Relaxed structures from a DFT study of a free-standing (-111) film of 5 cation layers cut from monoclinic (P21/c) ZrO2; with 4 H2O taken up on each face per 44 Å² cell

They can include metastable forms, forms that only their symmetry keeps from distorting, and reference structures, such as a clean host or a free molecule. Many lattices were held, and may come from another functional. Learned potentials proposed many of the starting structures, and made any amorphous part.

A film (16 H, 48 O and 20 Zr atoms), relaxed in r2SCAN+rVV10:
84
Lattice="6.7597 0 0 3.2553 6.5656 0 0 0 34.9" pbc="T T F"
H 7.559 2.337 7.002
O 7.326 2.244 7.93
H 5.856 1.36 8.29
H 1.251 1.601 8.32
H 5.026 4.305 8.523
O 4.298 4.944 8.575
H 4.769 5.845 8.649
O 5.085 0.935 8.744
H 3.123 0.786 8.758
H 8.569 6.558 8.849
O 2.217 0.618 9.059
H 8.216 3.802 9.096
O 8.425 4.48 9.757
O 5.62 3.533 10.358
O 0.139 0.118 10.622
O 3.383 2.45 10.843
Zr 3.656 4.494 10.764
Zr 5.407 1.549 11.049
Zr 2.062 0.878 11.203
O 7.282 6.543 11.227
Zr 7.082 4.509 11.48
O 7.401 2.337 11.816
O 5.15 5.41 12.012
O 2.324 4.617 12.331
O 5.183 1.901 13.039
O 2.367 1.132 13.414
O 6.899 4.279 13.623
Zr 7.15 2.057 13.944
O 0.18 0.02 14.103
Zr 5.391 5.688 14.214
Zr 8.89 5.013 14.348
O 4.082 4.111 14.473
Zr 3.876 2.074 14.629
O 7.382 6.431 14.957
O 1.895 2.998 15.146
O 5.834 2.21 15.525
O 5.191 6.083 16.214
O 9.136 5.281 16.585
O 3.648 1.853 16.779
Zr 7.154 6.203 17.107
O 6.945 4.166 17.256
Zr 2.145 3.269 17.373
Zr 5.635 2.597 17.532
O 7.594 1.699 17.649
Zr 3.879 6.228 17.797
O 4.131 4.012 18.125
O 5.402 0.585 18.319
O 5.843 6.348 18.691
O 1.945 3.656 19.379
O 5.884 2.868 19.758
O 3.652 6 19.947
Zr 3.903 3.792 20.276
O 3.696 1.755 20.43
Zr 5.648 0.852 20.556
Zr 2.386 0.179 20.69
O 7.599 5.846 20.801
Zr 7.388 3.81 20.96
O 0.879 1.587 21.28
O 5.411 4.735 21.49
O 2.596 3.965 21.866
O 5.454 1.251 22.572
O 2.63 0.457 22.891
O 7.137 3.531 23.087
Zr 0.697 1.358 23.423
Zr 5.718 4.99 23.7
O 3.752 5.891 23.674
Zr 2.372 4.319 23.856
Zr 4.124 1.373 24.139
O 4.397 3.419 24.062
O 7.641 5.751 24.282
O 2.16 2.334 24.545
O 6.115 1.387 25.146
H 6.323 2.067 25.805
O 5.561 5.254 25.844
H 4.655 5.086 26.144
H 9.23 5.881 26.051
O 2.697 4.937 26.158
H 3.009 0.027 26.255
O 3.482 0.927 26.329
H 2.754 1.567 26.379
H 6.529 4.274 26.581
H 8.683 4.515 26.612
O 7.216 3.632 26.969
H 6.985 3.539 27.898

A film (16 H, 48 O and 20 Zr atoms), relaxed in r2SCAN+rVV10:
84
Lattice="6.7597 0 0 3.2553 6.5656 0 0 0 33.9" pbc="T T F"
H 3.368 5.114 7.01
O 7.512 2.256 7.109
H 1.384 1.543 7.368
H 6.061 1.733 7.373
H 4.578 2.209 7.479
O 4.121 4.797 7.519
H 7.77 3.041 7.632
H 4.763 5.596 7.596
O 5.13 1.438 7.673
H 3.206 0.341 7.776
O 2.297 0.261 8.088
H 8.255 5.3 8.332
O 8.393 4.434 8.738
O 5.577 3.572 9.42
O 0.107 0.098 9.571
O 3.341 2.42 9.742
Zr 3.652 4.479 9.766
Zr 5.405 1.541 10.008
Zr 2.053 0.853 10.162
O 7.302 6.528 10.22
Zr 7.057 4.5 10.501
O 7.389 2.319 10.776
O 5.131 5.433 11.026
O 2.329 4.553 11.338
O 5.166 1.925 12.008
O 2.359 1.14 12.384
O 6.886 4.275 12.618
Zr 7.14 2.053 12.918
O 0.164 0.019 13.074
Zr 5.379 5.698 13.205
Zr 8.884 5.01 13.342
O 4.08 4.119 13.492
Zr 3.869 2.077 13.604
O 7.37 6.434 13.936
O 1.884 2.993 14.13
O 5.83 2.193 14.505
O 5.177 6.115 15.2
O 9.125 5.289 15.568
O 3.641 1.861 15.762
Zr 7.143 6.214 16.091
O 6.932 4.174 16.221
Zr 2.136 3.274 16.354
Zr 5.625 2.606 16.51
O 7.584 1.711 16.647
Zr 3.866 6.238 16.784
O 4.121 4.022 17.105
O 5.391 0.592 17.303
O 5.834 6.348 17.676
O 1.933 3.676 18.359
O 5.873 2.88 18.739
O 3.64 6.012 18.933
Zr 3.894 3.804 19.256
O 3.684 1.766 19.408
Zr 5.635 0.865 19.54
Zr 2.375 0.19 19.674
O 7.588 5.859 19.79
Zr 7.379 3.822 19.942
O 0.868 1.6 20.263
O 5.401 4.745 20.474
O 2.587 3.973 20.848
O 5.443 1.267 21.556
O 2.62 0.47 21.874
O 7.128 3.544 22.071
Zr 0.687 1.371 22.406
Zr 5.709 5.002 22.684
O 3.742 5.903 22.654
Zr 2.364 4.331 22.838
O 4.387 3.431 23.049
Zr 4.113 1.386 23.124
O 7.631 5.763 23.265
O 2.15 2.346 23.529
O 6.105 1.398 24.13
H 6.311 2.078 24.79
O 5.551 5.272 24.827
H 9.222 5.899 25.033
O 2.687 4.956 25.144
H 4.644 5.105 25.128
H 3 0.044 25.242
O 3.475 0.943 25.318
H 2.748 1.584 25.367
H 6.519 4.293 25.57
H 8.674 4.537 25.599
O 7.206 3.654 25.962
H 6.972 3.563 26.89

A film (16 H, 48 O and 20 Zr atoms), relaxed in r2SCAN+rVV10:
84
Lattice="6.7597 0 0 3.2553 6.5656 0 0 0 34.7" pbc="T T F"
H 1.24 2.302 6.986
O 7.718 2.087 7.879
H 6.072 1.641 8.147
H 3.185 5.275 8.137
H 1.561 1.33 8.201
O 4.014 4.822 8.345
H 4.712 2.337 8.369
H 4.713 5.562 8.437
O 5.148 1.477 8.469
H 3.272 0.187 8.691
O 2.336 0.195 8.931
H 8.218 3.627 9.032
O 8.396 4.392 9.606
O 5.576 3.554 10.232
O 0.126 0.101 10.386
O 3.36 2.383 10.559
Zr 3.642 4.453 10.603
Zr 5.41 1.517 10.853
Zr 2.058 0.835 11.023
O 7.312 6.521 11.103
Zr 7.068 4.491 11.306
O 7.39 2.303 11.615
O 5.128 5.415 11.856
O 2.336 4.546 12.171
O 5.167 1.932 12.841
O 2.361 1.132 13.217
O 6.892 4.268 13.446
Zr 7.141 2.052 13.753
O 0.164 0.013 13.894
Zr 5.383 5.684 14.033
Zr 8.882 5.008 14.174
O 4.08 4.114 14.333
Zr 3.87 2.071 14.439
O 7.371 6.43 14.766
O 1.887 2.988 14.961
O 5.83 2.182 15.339
O 5.177 6.118 16.026
O 9.125 5.288 16.398
O 3.641 1.858 16.596
Zr 7.143 6.212 16.921
O 6.931 4.171 17.044
Zr 2.136 3.272 17.184
Zr 5.625 2.604 17.342
O 7.585 1.711 17.483
Zr 3.867 6.237 17.61
O 4.122 4.022 17.933
O 5.391 0.59 18.132
O 5.834 6.342 18.505
O 1.932 3.682 19.185
O 5.873 2.882 19.566
O 3.641 6.013 19.761
Zr 3.894 3.806 20.084
O 3.683 1.767 20.231
Zr 5.636 0.866 20.367
Zr 2.375 0.192 20.501
O 7.589 5.862 20.621
Zr 7.378 3.824 20.769
O 0.868 1.603 21.089
O 5.402 4.747 21.3
O 2.587 3.973 21.674
O 5.443 1.272 22.381
O 2.62 0.473 22.7
O 7.129 3.546 22.898
Zr 0.687 1.374 23.232
Zr 5.709 5.005 23.509
O 3.741 5.906 23.477
Zr 2.363 4.334 23.663
Zr 4.113 1.389 23.95
O 4.387 3.435 23.875
O 7.631 5.767 24.09
O 2.15 2.35 24.355
O 6.105 1.4 24.957
H 6.312 2.08 25.616
O 5.551 5.276 25.651
H 9.225 5.905 25.854
O 2.689 4.962 25.965
H 4.644 5.108 25.952
H 2.999 0.047 26.066
O 3.473 0.946 26.142
H 2.746 1.587 26.19
H 6.522 4.298 26.393
H 8.676 4.543 26.421
O 7.209 3.659 26.785
H 6.977 3.571 27.714
